Computed properties of RbAlP (C2/m)

This crystal was derived from RbInP (C2/m; itself a constructed crystal) by replacing In by Al.

How was it computed?
VASP relaxed the cell in r2SCAN, with PBE PAW potentials (Al, P, Rb_sv), a 450 eV cutoff, Gaussian smearing of 0.02 eV. That geometry also served for the hybrid HSE06 (VASP). A copy was also relaxed with PBEsol (VASP).

Computing times, on virtual CPUs of a shared Intel Xeon server
Method | k-points | One run
r2SCAN (VASP) | 7×7×4 | not given
PBEsol (VASP) | 7×7×4 | not given
SCAN (GPAW) | 7×7×4 | 7.3 min on 2 CPUs
HLE17 (VASP) | 7×7×4 | not given
HSE06 (VASP) | 4×4×2 | not given
MN12-SX (VASP) | 4×4×2 | not given
One run is the wall time to compute the 6-atom cell from scratch, at fixed geometry with those k-points, plus any analysis of its bands, orbitals and charges, which differs between methods.

The formation energy's elemental references include orthorhombic P.

Where are the atoms?
The crystal is monoclinic (C2/m). Its primitive cell in extended XYZ format, in Å:
6
Lattice="5.3551 -1.9807 -0.0166 5.3551 1.9807 -0.0166 -4.1591 0 7.3344" pbc="T T T"
P 2.238 0 1.472
P 4.313 0 5.829
Rb -0.74 0 2.656
Rb 7.291 0 4.645
Al -0.227 0 7.022
Al 6.779 0 0.28

What is known of its stability?
At 0 K, PBEsol finds no imaginary vibration at the zone centre.

What does the calculation predict?
Property | Method and value
Band gap (eV) | r2SCAN gives 0.90, HSE06 gives 1.18, PBEsol gives 0.65
Formation energy (eV/atom) | r2SCAN gives −0.579, PBEsol gives −0.456
Volume per atom (Å³) | r2SCAN gives 25.89, PBEsol gives 25.20
Bulk modulus (GPa) | r2SCAN gives 32, PBEsol gives 31
Harmonic-mean electron mass (m_e) | r2SCAN gives 0.478, PBEsol gives 0.425
Harmonic-mean hole mass (m_e) | r2SCAN gives 0.48, PBEsol gives 0.47

In r2SCAN the gap is indirect; the valence edge is mainly P p; the conduction edge is mainly Al p and P s. The hybrid MN12-SX in the program VASP disagrees on the band gap, giving 1.57 eV.